Relaxed structures from a DFT study of these cases:
- tetrakis(dimethylamido)hafnium adsorbed on a full inhibitor layer of butanoic acid (bound by nPrCOOH → C4H7O* + O* + ½ H2; 4.0 per nm²) on bare W(110)
- the reaction Hf(NMe2)4 → C8H23HfN4* + H* (by C-H scission; Hf(NMe2)4 = tetrakis(dimethylamido)hafnium) at a full inhibitor layer of butanoic acid (bound by nPrCOOH → C4H7O* + O* + ½ H2; 4.0 per nm²) on bare W(110)
- the reaction [O]* + Hf(NMe2)4 → NMe2* + [O]Hf(NMe2)3 (Hf(NMe2)4 = tetrakis(dimethylamido)hafnium) at a full inhibitor layer of butanoic acid (bound by nPrCOOH → C4H7O* + O* + ½ H2; 4.0 per nm²) on bare W(110)
- tetrakis(dimethylamido)hafnium adsorbed on a full inhibitor layer of butanoic acid (bound by nPrCOOH → C4H7O* + O* + ½ H2; 4.0 per nm²), less one molecule per cell, on bare W(110)
- the reaction Hf(NMe2)4 → C8H23HfN4* + H* (by C-H scission; Hf(NMe2)4 = tetrakis(dimethylamido)hafnium) at a full inhibitor layer of butanoic acid (bound by nPrCOOH → C4H7O* + O* + ½ H2; 4.0 per nm²), less one molecule per cell, on bare W(110)

They can include metastable forms and reference structures, such as a clean host or a free molecule. Learned potentials proposed many of the starting structures, and made any amorphous part.

A slab (C32H66HfN4O12W84), relaxed in r2SCAN+rVV10 with the first 42 atoms held:
199
Lattice="12.9382 0 0 -5.9863 11.47 0 0 0 30" pbc="T T F"
W 3.862 0.273 6
W 11.586 0.819 6
W 6.373 1.365 6
W 1.159 1.912 6
W 8.883 2.458 6
W 3.669 3.004 6
W -1.545 3.55 6
W 6.179 4.096 6
W 0.965 4.643 6
W 8.69 5.189 6
W 3.476 5.735 6
W -1.738 6.281 6
W 5.986 6.827 6
W 0.772 7.374 6
W 8.497 7.92 6
W 3.283 8.466 6
W -1.931 9.012 6
W 5.793 9.558 6
W 0.579 10.104 6
W -4.635 10.651 6
W 3.09 11.197 6
W 0 0 8.235
W 7.724 0.546 8.235
W 2.51 1.092 8.235
W 10.235 1.639 8.235
W 5.021 2.185 8.235
W -0.193 2.731 8.235
W 7.531 3.277 8.235
W 2.317 3.823 8.235
W 10.042 4.37 8.235
W 4.828 4.916 8.235
W -0.386 5.462 8.235
W 7.338 6.008 8.235
W 2.124 6.554 8.235
W -3.09 7.101 8.235
W 4.635 7.647 8.235
W -0.579 8.193 8.235
W 7.145 8.739 8.235
W 1.931 9.285 8.235
W -3.283 9.832 8.235
W 4.441 10.378 8.235
W -0.772 10.924 8.235
W 1.152 1.891 10.446
W -1.54 3.544 10.443
W 3.865 0.264 10.499
W 11.582 0.817 10.493
W 6.356 1.356 10.504
W 8.877 2.455 10.487
W 3.674 3.003 10.468
W 6.196 4.109 10.46
W 0.973 4.625 10.475
W 8.692 5.183 10.463
W 3.513 5.737 10.477
W -1.741 6.264 10.486
W 5.992 6.84 10.481
W 0.785 7.382 10.473
W 8.486 7.897 10.483
W 3.238 8.48 10.467
W -1.954 9.02 10.479
W 5.789 9.551 10.472
W 0.564 10.081 10.515
W -4.655 10.646 10.458
W 3.055 11.181 10.485
W 10.19 1.622 12.563
W 7.611 3.347 12.647
W 2.312 3.756 12.588
W -0.368 5.493 12.617
W -3.097 7.109 12.627
W 0.086 0.071 12.691
W 7.615 0.468 12.746
W 2.547 1.065 12.67
W 5.125 2.236 12.673
W -0.26 2.722 12.704
W 10.081 4.317 12.72
W 4.802 4.919 12.685
W 7.204 6.021 12.721
W 2.127 6.444 12.715
W 4.563 7.729 12.68
W -0.609 8.07 12.73
W 7.118 8.805 12.74
W -3.371 9.716 12.652
W 4.508 10.356 12.705
W -0.838 10.885 12.707
W 1.903 9.266 12.858
O 4.228 0.867 13.85
O 6.788 1.947 13.909
O -1.161 4.103 13.919
O 3.156 5.058 13.893
O 3.021 7.821 13.919
O 6.136 10.216 13.969
O 9.411 0.383 14.063
O 1.435 2.55 14.171
C 8.278 4.746 14.217
O 9.387 5.673 14.155
C 0.599 6.848 14.247
C -2.212 8.511 14.22
O -2.013 9.926 14.205
C 0.825 1.279 14.284
C 5.671 6.902 14.286
O 6.998 7.392 14.314
C 2.931 10.507 14.302
O 0.624 8.291 14.361
H 9.077 2.495 15.545
H 0.732 5.129 15.488
H 4.568 3.607 15.635
C 8.019 4.349 15.645
C 0.426 6.176 15.593
H 4.133 6.359 15.636
C 0.66 0.873 15.719
H 7.029 3.884 15.706
C 5.202 6.566 15.677
H -2.66 7.035 15.711
C -2.451 8.105 15.652
H -5.587 11.281 15.733
H -4.5 8.745 15.787
C 2.988 10.223 15.768
H 11.619 1.708 15.871
H -0.628 6.153 15.893
H 2.925 9.141 15.899
H 5.645 1.38 16.045
H 5.685 5.66 16.058
H 5.325 8.679 16.107
H 1.632 0.98 16.222
H 3.042 2.955 16.233
C 9.053 3.369 16.206
H 10.051 3.821 16.161
H -1.506 8.284 16.187
H 0.904 10.538 16.18
H 3.962 10.554 16.156
H 7.873 0.514 16.332
H 7.997 5.264 16.254
H 2.293 6.9 16.334
C -3.567 8.892 16.342
H -3.334 9.959 16.299
C -0.409 1.662 16.481
C 1.867 10.911 16.548
H 4.082 0.791 16.595
H -0.076 2.697 16.622
C 3.985 3.426 16.556
C 5.498 7.734 16.633
C 1.26 6.839 16.684
H 0.92 7.87 16.822
C 5.001 1.3 16.93
H 6.562 7.721 16.883
H 3.742 4.404 16.983
N 4.71 2.602 17.496
C 8.722 2.926 17.625
H 11.757 0.022 17.664
H 5.497 0.667 17.666
H 7.692 2.559 17.684
H 3.61 7.891 17.686
C 12.224 0.999 17.819
C -3.745 8.455 17.789
H 9.381 2.118 17.949
H 1.581 5.063 17.887
H 8.948 7.391 17.852
C 4.657 7.678 17.901
C 1.19 6.077 17.998
C 1.997 10.679 18.046
H 6.978 5.554 18.204
H 8.822 3.748 18.336
H -4.551 9.01 18.275
H 1.911 9.617 18.291
H 0.199 0.837 18.396
H 11.551 1.605 18.428
H 0.16 6.002 18.357
H 4.701 6.693 18.375
H -2.83 8.618 18.366
H 2.968 11.024 18.412
H 4.998 8.415 18.633
H 1.226 11.218 18.6
H 2.283 1.98 18.758
H 1.779 6.57 18.775
H 1.071 3.202 19.166
C 7.011 5.655 19.29
Hf 4.902 3.15 19.446
H 6.75 6.694 19.539
C 1.916 2.621 19.567
H 8.053 5.502 19.614
N 6.121 4.71 19.913
H 3.848 0.445 20.042
N 2.974 3.482 20.055
H -0.703 10.891 20.186
N 5.638 1.499 20.387
H 1.51 1.969 20.357
C 4.799 0.333 20.573
H 1.649 5.006 20.671
H 7.453 0.491 20.786
H 7.523 2.254 20.909
C 6.892 1.383 21.1
C 2.481 4.399 21.058
C 6.124 4.846 21.36
H 3.267 5.086 21.379
H 4.567 0.155 21.634
H 5.753 5.829 21.686
H 5.481 4.086 21.83
H 7.131 4.709 21.782
H 2.107 3.872 21.95
H 6.74 1.301 22.188

A slab (C32H66HfN4O12W84), relaxed in r2SCAN+rVV10 with the first 42 atoms held:
199
Lattice="12.9382 0 0 -5.9863 11.47 0 0 0 30" pbc="T T F"
W 3.862 0.273 6
W 11.586 0.819 6
W 6.373 1.365 6
W 1.159 1.912 6
W 8.883 2.458 6
W 3.669 3.004 6
W -1.545 3.55 6
W 6.179 4.096 6
W 0.965 4.643 6
W 8.69 5.189 6
W 3.476 5.735 6
W -1.738 6.281 6
W 5.986 6.827 6
W 0.772 7.374 6
W 8.497 7.92 6
W 3.283 8.466 6
W -1.931 9.012 6
W 5.793 9.558 6
W 0.579 10.104 6
W -4.635 10.651 6
W 3.09 11.197 6
W 0 0 8.235
W 7.724 0.546 8.235
W 2.51 1.092 8.235
W 10.235 1.639 8.235
W 5.021 2.185 8.235
W -0.193 2.731 8.235
W 7.531 3.277 8.235
W 2.317 3.823 8.235
W 10.042 4.37 8.235
W 4.828 4.916 8.235
W -0.386 5.462 8.235
W 7.338 6.008 8.235
W 2.124 6.554 8.235
W -3.09 7.101 8.235
W 4.635 7.647 8.235
W -0.579 8.193 8.235
W 7.145 8.739 8.235
W 1.931 9.285 8.235
W -3.283 9.832 8.235
W 4.441 10.378 8.235
W -0.772 10.924 8.235
W -1.538 3.547 10.441
W 3.863 0.261 10.505
W 11.58 0.816 10.496
W 6.353 1.356 10.504
W 1.149 1.889 10.45
W 8.876 2.455 10.488
W 3.673 3 10.466
W 6.197 4.105 10.457
W 0.973 4.626 10.474
W 8.694 5.18 10.459
W 3.517 5.737 10.473
W -1.736 6.268 10.484
W 5.995 6.837 10.484
W 0.791 7.382 10.466
W 8.486 7.898 10.48
W 3.241 8.479 10.468
W -1.951 9.022 10.478
W 5.789 9.55 10.48
W 0.563 10.082 10.521
W -4.658 10.645 10.464
W 3.053 11.182 10.486
W 10.191 1.621 12.564
W 2.315 3.76 12.574
W -0.366 5.501 12.617
W -3.109 7.113 12.606
W 0.08 0.062 12.705
W 7.608 0.468 12.747
W 2.535 1.066 12.678
W 5.122 2.236 12.673
W -0.267 2.722 12.703
W 7.6 3.355 12.656
W 10.087 4.311 12.707
W 4.807 4.921 12.678
W 7.212 6.013 12.716
W 2.131 6.448 12.709
W 4.559 7.726 12.683
W -0.598 8.079 12.729
W 7.113 8.799 12.747
W -3.376 9.71 12.662
W 4.498 10.36 12.711
W -0.857 10.888 12.723
W 1.916 9.264 12.857
O 4.22 0.88 13.86
O 6.777 1.949 13.912
O -1.161 4.123 13.917
O 3.154 5.048 13.883
O 3.025 7.825 13.923
O 6.122 10.198 13.974
O 9.412 0.404 14.074
O 1.454 2.538 14.131
O 9.344 5.696 14.133
C 8.316 4.699 14.222
C 0.621 6.854 14.248
C -2.154 8.522 14.201
O -2.064 9.951 14.236
C 0.787 1.293 14.295
C 5.628 6.79 14.259
O 6.94 7.348 14.301
C 2.874 10.562 14.312
O 0.642 8.298 14.356
H 0.909 5.167 15.501
H 9.446 2.654 15.627
H 4.167 6.018 15.603
C 0.498 6.178 15.599
C 5.201 6.36 15.638
H -2.423 6.932 15.598
C -2.36 8.022 15.605
H 7.19 3.705 15.717
C 8.097 4.316 15.656
H 8.471 8.43 15.698
C 0.618 1 15.757
C 2.848 10.306 15.786
H 0.157 0.012 15.858
H 3.035 2.94 15.911
H -0.552 6.047 15.883
H 2.741 9.23 15.94
H 11.735 2.116 16.012
H 5.802 5.51 15.977
H 0.756 10.668 16.103
H 7.738 0.637 16.232
H 1.616 0.95 16.217
H 10.177 4.137 16.218
H 7.925 5.23 16.241
H -1.453 8.289 16.167
H 3.814 10.615 16.212
H 0.251 3.04 16.339
H 4.697 3.41 16.26
C 9.264 3.533 16.258
H 4.7 8.329 16.34
C -3.584 8.588 16.323
H 3.817 0.494 16.362
H -3.47 9.67 16.444
C -0.215 2.06 16.482
H 2.289 6.998 16.463
C 1.709 11.044 16.495
H 6.367 7.877 16.634
H 5.411 1.162 16.71
C 3.721 3.2 16.73
C 1.228 6.915 16.72
C 5.341 7.5 16.651
H 0.846 7.937 16.785
C 4.428 0.949 17.156
H 3.362 4.124 17.19
H 9.029 6.833 17.546
N 3.825 2.148 17.713
H 8.047 2.495 17.708
C 8.961 3.092 17.68
C -3.779 7.912 17.673
H 4.576 0.187 17.935
C -0.346 1.762 17.968
H 1.471 5.199 18.042
C 1.773 10.871 18.006
H 12.05 0.828 18.139
H 9.768 2.483 18.092
C 1.046 6.207 18.054
H 3.964 6.631 18.091
C 4.98 7.034 18.054
H 8.279 8.294 18.194
H 8.815 3.95 18.343
H -0.016 6.113 18.3
H -2.913 8.065 18.323
H 1.716 9.814 18.282
H 0.639 1.662 18.433
H 5.656 6.24 18.387
H 2.712 11.266 18.404
H -0.878 2.563 18.485
H -3.801 10.816 18.482
H 0.953 11.394 18.503
H 5.042 7.849 18.778
H 1.525 6.758 18.865
H 6.252 3.228 19.329
H -5.215 10.739 19.544
C -4.114 10.785 19.528
Hf 3.55 2.03 19.721
H 7.383 2.004 19.916
H -3.744 9.847 19.966
N 2.371 0.464 20.242
C 6.507 2.608 20.196
N 2.736 3.762 20.426
H 0.875 4.771 20.445
H 3.145 5.837 20.364
H 4.568 4.795 20.461
N 5.388 1.779 20.584
H 0.781 3.013 20.616
C 3.536 4.908 20.803
C 1.369 3.894 20.887
H 6.826 3.283 21.007
H 6.571 0.202 21.351
C 1.971 0.46 21.636
C 5.746 0.869 21.649
H 0.877 0.496 21.749
H 4.896 0.241 21.924
H 3.561 5.048 21.895
H 1.317 4.01 21.982
H 2.378 1.333 22.162
H -3.656 11.034 22.163
H 6.077 1.405 22.552

A slab (C24H42O12W84), relaxed in r2SCAN+rVV10 with the first 42 atoms held:
162
Lattice="12.9382 0 0 -5.9863 11.47 0 0 0 27.5" pbc="T T F"
W 3.862 0.273 6
W 11.586 0.819 6
W 6.373 1.365 6
W 1.159 1.912 6
W 8.883 2.458 6
W 3.669 3.004 6
W -1.545 3.55 6
W 6.179 4.096 6
W 0.965 4.643 6
W 8.69 5.189 6
W 3.476 5.735 6
W -1.738 6.281 6
W 5.986 6.827 6
W 0.772 7.374 6
W 8.497 7.92 6
W 3.283 8.466 6
W -1.931 9.012 6
W 5.793 9.558 6
W 0.579 10.104 6
W -4.635 10.651 6
W 3.09 11.197 6
W 0 0 8.235
W 7.724 0.546 8.235
W 2.51 1.092 8.235
W 10.235 1.639 8.235
W 5.021 2.185 8.235
W -0.193 2.731 8.235
W 7.531 3.277 8.235
W 2.317 3.823 8.235
W 10.042 4.37 8.235
W 4.828 4.916 8.235
W -0.386 5.462 8.235
W 7.338 6.008 8.235
W 2.124 6.554 8.235
W -3.09 7.101 8.235
W 4.635 7.647 8.235
W -0.579 8.193 8.235
W 7.145 8.739 8.235
W 1.931 9.285 8.235
W -3.283 9.832 8.235
W 4.441 10.378 8.235
W -0.772 10.924 8.235
W 1.153 1.89 10.448
W -1.539 3.544 10.444
W 3.865 0.265 10.499
W 11.583 0.816 10.492
W 6.355 1.358 10.503
W 8.877 2.454 10.487
W 3.673 3.002 10.469
W 6.194 4.106 10.46
W 0.974 4.627 10.477
W 8.694 5.179 10.461
W 3.514 5.738 10.477
W -1.743 6.263 10.482
W 5.995 6.837 10.483
W 0.784 7.384 10.477
W 8.486 7.895 10.485
W 3.239 8.479 10.47
W -1.954 9.022 10.478
W 5.789 9.551 10.475
W 0.565 10.083 10.515
W -4.658 10.646 10.458
W 3.054 11.182 10.482
W 10.191 1.621 12.56
W 2.313 3.757 12.587
W -0.376 5.496 12.613
W -3.084 7.101 12.627
W -3.384 9.718 12.645
W 0.082 0.068 12.693
W 7.618 0.466 12.747
W 2.546 1.061 12.677
W 5.126 2.23 12.674
W -0.261 2.722 12.701
W 7.617 3.34 12.659
W 10.081 4.315 12.721
W 4.808 4.93 12.682
W 7.217 6.009 12.714
W 2.122 6.444 12.727
W 4.546 7.732 12.675
W -0.608 8.072 12.725
W 7.098 8.802 12.738
W 4.496 10.365 12.711
W -0.84 10.883 12.701
W 1.904 9.268 12.858
O 4.232 0.861 13.857
O 6.78 1.942 13.91
O -1.162 4.106 13.918
O 3.155 5.046 13.895
O 3.017 7.834 13.924
O 6.132 10.21 13.972
O 9.406 0.398 14.073
O 1.438 2.547 14.165
C 8.282 4.705 14.235
O 9.341 5.679 14.156
C 5.62 6.779 14.247
C 0.605 6.862 14.247
C -2.256 8.501 14.22
O -2.001 9.902 14.19
C 0.821 1.279 14.283
O 6.933 7.351 14.287
C 2.904 10.535 14.311
O 0.614 8.308 14.359
H 0.647 5.14 15.488
H 7.006 3.806 15.638
C 0.399 6.202 15.59
H 4.07 6.288 15.602
C 5.148 6.439 15.641
C 0.626 0.902 15.723
H 11.494 1.463 15.742
C 7.942 4.371 15.662
H -2.756 7.063 15.732
C -2.528 8.126 15.655
H -4.567 8.804 15.713
H 9.317 2.717 15.818
C 2.889 10.274 15.784
H -5.526 11.293 15.768
H -0.655 6.242 15.884
H 2.849 9.192 15.935
H 5.578 5.499 16.003
H -2.138 4.693 16.067
H 0.775 10.507 16.086
H 7.666 0.534 16.238
H 7.749 5.311 16.198
H -1.595 8.306 16.209
H 5.176 8.522 16.186
H -3.396 10.011 16.227
H 3.83 10.641 16.219
H 1.551 1.124 16.271
C -3.65 8.95 16.294
C -0.561 1.619 16.372
H -0.376 2.697 16.383
C 8.988 3.559 16.44
H 2.286 6.873 16.362
C 1.7 10.938 16.487
C 5.499 7.568 16.617
C 1.249 6.816 16.701
H 6.585 7.631 16.711
C 10.184 4.377 16.907
H 0.923 7.846 16.876
H 8.482 3.123 17.308
H 9.855 5.269 17.448
H 10.818 3.798 17.581
C -3.888 8.562 17.746
H 11.912 0.021 17.754
C 12.108 1.097 17.775
H 1.52 4.983 17.826
H 8.775 7.507 17.833
H 3.783 7.401 17.938
C 1.146 5.999 17.982
C 4.873 7.364 17.989
C 1.767 10.751 17.996
H 11.238 1.583 18.222
H -4.697 9.151 18.183
H 0.107 5.921 18.314
H 1.803 9.69 18.259
H 0.024 1.265 18.435
H 5.15 6.393 18.409
H -2.993 8.723 18.352
H 2.664 11.222 18.408
H 0.899 11.191 18.491
H 5.2 8.134 18.69
H 1.722 6.447 18.794

A slab (C32H66HfN4O12W84), relaxed in r2SCAN+rVV10 with the first 42 atoms held:
199
Lattice="12.9382 0 0 -5.9863 11.47 0 0 0 30" pbc="T T F"
W 3.862 0.273 6
W 11.586 0.819 6
W 6.373 1.365 6
W 1.159 1.912 6
W 8.883 2.458 6
W 3.669 3.004 6
W -1.545 3.55 6
W 6.179 4.096 6
W 0.965 4.643 6
W 8.69 5.189 6
W 3.476 5.735 6
W -1.738 6.281 6
W 5.986 6.827 6
W 0.772 7.374 6
W 8.497 7.92 6
W 3.283 8.466 6
W -1.931 9.012 6
W 5.793 9.558 6
W 0.579 10.104 6
W -4.635 10.651 6
W 3.09 11.197 6
W 0 0 8.235
W 7.724 0.546 8.235
W 2.51 1.092 8.235
W 10.235 1.639 8.235
W 5.021 2.185 8.235
W -0.193 2.731 8.235
W 7.531 3.277 8.235
W 2.317 3.823 8.235
W 10.042 4.37 8.235
W 4.828 4.916 8.235
W -0.386 5.462 8.235
W 7.338 6.008 8.235
W 2.124 6.554 8.235
W -3.09 7.101 8.235
W 4.635 7.647 8.235
W -0.579 8.193 8.235
W 7.145 8.739 8.235
W 1.931 9.285 8.235
W -3.283 9.832 8.235
W 4.441 10.378 8.235
W -0.772 10.924 8.235
W -1.543 3.544 10.443
W 8.688 5.182 10.448
W 3.883 0.267 10.481
W 11.592 0.817 10.484
W 6.365 1.351 10.49
W 1.154 1.905 10.451
W 8.877 2.446 10.476
W 3.679 3.009 10.479
W 6.192 4.104 10.477
W 0.971 4.63 10.487
W 3.505 5.74 10.471
W -1.742 6.272 10.474
W 5.993 6.832 10.489
W 0.787 7.386 10.463
W 8.483 7.903 10.483
W 3.242 8.478 10.47
W -1.949 9.028 10.475
W 5.789 9.549 10.481
W 0.57 10.079 10.512
W -4.647 10.655 10.464
W 3.059 11.176 10.485
W 10.215 1.607 12.551
W 7.636 3.317 12.641
W 2.296 3.763 12.625
W -0.393 5.52 12.606
W -3.105 7.12 12.591
W 0.049 0.104 12.653
W 7.614 0.466 12.735
W 2.575 1.059 12.675
W 5.083 2.251 12.709
W 10.087 4.31 12.68
W 4.812 4.962 12.727
W 7.25 6.016 12.724
W 2.136 6.44 12.728
W 4.559 7.717 12.674
W -0.603 8.083 12.723
W 7.105 8.828 12.745
W -3.374 9.723 12.666
W 4.504 10.371 12.73
W -0.849 10.906 12.708
W -0.242 2.732 12.753
W 1.9 9.26 12.843
O 4.251 0.847 13.906
O 6.823 1.924 13.915
O -1.229 4.151 13.914
O 3.106 5.08 13.934
O 3.027 7.837 13.923
H 5.083 3.627 13.998
O 6.147 10.253 13.979
O 9.34 0.43 14.063
O 9.25 5.697 14.096
C 1.11 1.361 14.235
C 8.272 4.645 14.212
C 0.607 6.859 14.237
C -2.183 8.495 14.197
O -2.033 9.92 14.229
O 1.178 2.817 14.257
C 5.637 6.808 14.263
O 6.966 7.353 14.288
C 2.94 10.513 14.3
O 0.627 8.308 14.357
H 5.102 1.993 15.52
H 0.789 5.152 15.49
H -5.039 11.187 15.54
C 0.925 0.807 15.621
H 11.746 1.151 15.611
H 3.571 3.65 15.649
C 0.441 6.187 15.586
H -2.562 6.931 15.603
C -2.422 8.013 15.605
H 9.315 2.545 15.682
C 8.077 4.298 15.661
H 4.153 6.227 15.663
C 5.199 6.536 15.681
H -4.484 8.614 15.665
H 7.149 3.721 15.754
C 2.889 10.287 15.779
H -0.616 6.118 15.867
H 2.788 9.213 15.949
H 4.852 8.621 15.994
H 0.79 10.65 16.043
H 10.179 4.021 16.063
H 5.781 5.717 16.128
H 7.779 0.618 16.195
H 1.797 1.091 16.236
C 9.24 3.486 16.237
H 7.952 5.229 16.231
H -1.501 8.219 16.173
H 3.839 10.615 16.227
C -0.368 1.22 16.331
C -3.604 8.674 16.313
H 2.272 6.905 16.441
C 5.37 7.812 16.513
H 6.426 8.09 16.523
H -3.394 9.737 16.455
C 1.734 11.025 16.458
C 5.076 1.899 16.601
H -0.314 2.271 16.637
C 3.376 3.553 16.717
C 1.209 6.891 16.7
H 0.895 7.938 16.745
H 2.346 3.219 16.863
H 5.737 1.173 17.07
H 3.486 4.529 17.195
H 6.158 10.75 17.172
N 4.287 2.597 17.346
C 12.281 0.309 17.517
H 8.714 6.965 17.487
C -3.904 7.999 17.646
C 9.061 3.205 17.721
H 8.113 2.688 17.914
C 4.863 7.683 17.941
H 3.171 0.004 18.037
H 1.284 5.176 18.034
H 3.824 7.342 17.973
C 1.769 10.849 17.971
H 11.377 0.607 18.054
H 9.867 2.577 18.11
C 0.982 6.227 18.05
H 0.171 0.306 18.234
H 8.235 8.513 18.189
H 1.714 9.79 18.241
H -1.65 10.167 18.236
H 9.057 4.135 18.298
H -0.077 6.257 18.324
H -3.019 7.972 18.289
H 2.698 11.248 18.389
H 5.468 6.972 18.51
H 4.91 8.643 18.464
H 0.936 11.361 18.466
H 1.547 6.725 18.844
C -2.296 10.866 18.787
H 6.86 4.815 19.049
H 5.101 4.757 19.097
H -3.055 10.277 19.318
H 1.687 1.332 19.546
Hf 4.448 2.225 19.483
H 0.753 2.832 19.511
N 4.462 0.227 19.694
C 6.008 4.578 19.697
C 1.514 2.274 20.074
N 2.746 3.035 20.195
N 6.051 3.204 20.172
H -0.146 10.206 20.283
H 8.141 3.106 20.407
H 1.771 4.888 20.443
H 5.985 5.301 20.524
C -0.853 10.925 20.719
C 2.541 4.271 20.922
C 7.22 2.914 20.97
H 3.463 4.856 20.966
H 1.091 2.027 21.058
H 7.228 1.865 21.273
H -1.571 10.361 21.328
H 5.698 0.108 21.391
H 7.247 3.532 21.878
H 2.216 4.076 21.954

A slab (C32H66HfN4O12W84), relaxed in r2SCAN+rVV10 with the first 42 atoms held:
199
Lattice="12.9382 0 0 -5.9863 11.47 0 0 0 30" pbc="T T F"
W 3.862 0.273 6
W 11.586 0.819 6
W 6.373 1.365 6
W 1.159 1.912 6
W 8.883 2.458 6
W 3.669 3.004 6
W -1.545 3.55 6
W 6.179 4.096 6
W 0.965 4.643 6
W 8.69 5.189 6
W 3.476 5.735 6
W -1.738 6.281 6
W 5.986 6.827 6
W 0.772 7.374 6
W 8.497 7.92 6
W 3.283 8.466 6
W -1.931 9.012 6
W 5.793 9.558 6
W 0.579 10.104 6
W -4.635 10.651 6
W 3.09 11.197 6
W 0 0 8.235
W 7.724 0.546 8.235
W 2.51 1.092 8.235
W 10.235 1.639 8.235
W 5.021 2.185 8.235
W -0.193 2.731 8.235
W 7.531 3.277 8.235
W 2.317 3.823 8.235
W 10.042 4.37 8.235
W 4.828 4.916 8.235
W -0.386 5.462 8.235
W 7.338 6.008 8.235
W 2.124 6.554 8.235
W -3.09 7.101 8.235
W 4.635 7.647 8.235
W -0.579 8.193 8.235
W 7.145 8.739 8.235
W 1.931 9.285 8.235
W -3.283 9.832 8.235
W 4.441 10.378 8.235
W -0.772 10.924 8.235
W 1.151 1.893 10.444
W -1.54 3.545 10.447
W 3.869 0.273 10.509
W 11.587 0.815 10.486
W 6.361 1.351 10.487
W 8.879 2.449 10.475
W 3.677 3.008 10.478
W 6.197 4.107 10.478
W 0.972 4.631 10.475
W 8.692 5.179 10.454
W 3.507 5.742 10.463
W -1.739 6.271 10.481
W 5.994 6.835 10.484
W 0.786 7.385 10.461
W 8.485 7.899 10.481
W 3.24 8.481 10.47
W -1.953 9.03 10.481
W 5.789 9.549 10.477
W 0.56 10.083 10.518
W -4.653 10.644 10.465
W 3.057 11.179 10.479
W 10.198 1.612 12.548
W 7.658 3.309 12.64
W 2.296 3.762 12.576
W -0.379 5.506 12.614
W -3.109 7.117 12.599
W 0.064 0.073 12.685
W 7.594 0.463 12.738
W 2.533 1.067 12.686
W 5.107 2.238 12.699
W -0.258 2.725 12.716
W 10.091 4.324 12.707
W 4.821 4.959 12.714
W 7.24 6.016 12.727
W 2.144 6.448 12.71
W 4.559 7.715 12.675
W -0.606 8.085 12.723
W -3.383 9.712 12.672
W 4.502 10.366 12.709
W -0.874 10.909 12.733
W 7.102 8.806 12.751
W 1.9 9.267 12.84
O 4.206 0.876 13.913
O 6.823 1.923 13.927
O -1.172 4.112 13.93
O 3.092 5.061 13.907
O 3.028 7.838 13.921
H 5.061 3.615 13.98
O 6.123 10.222 13.986
O 9.366 0.421 14.054
O 9.305 5.684 14.129
O 1.395 2.571 14.201
C 8.254 4.686 14.213
C 0.623 6.851 14.235
C -2.154 8.509 14.195
C 0.874 1.249 14.276
C 5.612 6.765 14.259
O 6.931 7.336 14.305
O 0.637 8.304 14.344
O -2.071 9.94 14.255
C 2.912 10.529 14.286
H 5.258 2.158 15.547
H 0.977 5.201 15.523
H 11.54 1.16 15.597
H 3.673 3.722 15.626
H 4.11 6.14 15.616
C 0.529 6.199 15.603
H -2.334 6.88 15.552
C -2.335 7.971 15.59
C 0.706 0.778 15.697
H 9.345 2.645 15.719
H 7.114 3.732 15.721
C 8.025 4.338 15.656
C 5.165 6.413 15.658
H 8.477 8.221 15.696
H -5.277 11.155 15.672
C 2.908 10.288 15.762
H -0.513 6.033 15.9
H 2.755 9.22 15.928
H 5.71 5.539 16.036
H 0.85 10.76 16.131
H 7.915 0.677 16.22
H 10.109 4.153 16.186
H 7.849 5.266 16.219
H -1.442 8.271 16.162
H 3.893 10.557 16.167
H 1.579 1.088 16.293
C -0.604 1.239 16.347
C 9.187 3.569 16.288
C -3.592 8.425 16.327
H 4.774 8.431 16.273
H 2.291 7.116 16.427
H -3.566 9.51 16.481
C 1.832 11.09 16.494
C 5.001 1.842 16.553
H -0.546 2.301 16.616
H 2.282 3.299 16.636
C 3.349 3.532 16.648
C 5.366 7.582 16.624
H 6.41 7.902 16.592
C 1.236 7.001 16.695
H 0.817 8.011 16.719
H 5.553 1.008 16.979
H 3.5 4.432 17.249
H 5.867 10.804 17.237
N 4.086 2.419 17.25
C 11.967 0.377 17.548
H 9.176 6.606 17.479
C -3.737 7.686 17.653
C 8.923 3.246 17.752
H 8.013 2.644 17.86
H 11.027 0.699 18.001
H -1.948 10.089 17.979
C 1.941 10.926 18.004
H 1.574 5.374 18.093
C 1.094 6.356 18.065
H 3.947 6.871 18.113
C 4.985 7.211 18.051
H 9.747 2.683 18.196
H 8.281 7.958 18.177
H -0.202 0.398 18.323
H 8.789 4.16 18.339
H 0.039 6.216 18.324
H -2.896 7.887 18.324
H 1.727 9.897 18.309
H 2.949 11.17 18.348
H 5.625 6.404 18.423
H 7.241 0.119 18.54
H 1.176 1.957 18.624
H 5.095 8.06 18.732
H 1.551 6.969 18.848
H -0.779 11.164 18.755
H 0.569 3.587 18.899
H -4.391 10.205 18.853
C -1.689 10.574 18.929
Hf 3.737 1.881 19.35
C 1.021 2.723 19.4
N -2.764 11.421 19.426
H 6.691 3.859 19.625
H 4.961 4.199 19.626
H -1.418 9.796 19.655
C -3.964 10.68 19.744
N 2.281 3.066 20.042
H 0.29 2.314 20.111
C 5.76 3.674 20.174
H -4.717 11.342 20.175
N 5.469 2.251 20.283
H 7.475 1.635 20.505
H -3.753 9.885 20.472
H 1.754 5.035 20.58
H 6.253 0.457 21.018
C 6.495 1.52 20.989
C 2.15 4.114 21.028
H 5.835 4.154 21.159
H 3.119 4.34 21.474
H 1.466 3.817 21.834
H 6.595 1.875 22.024
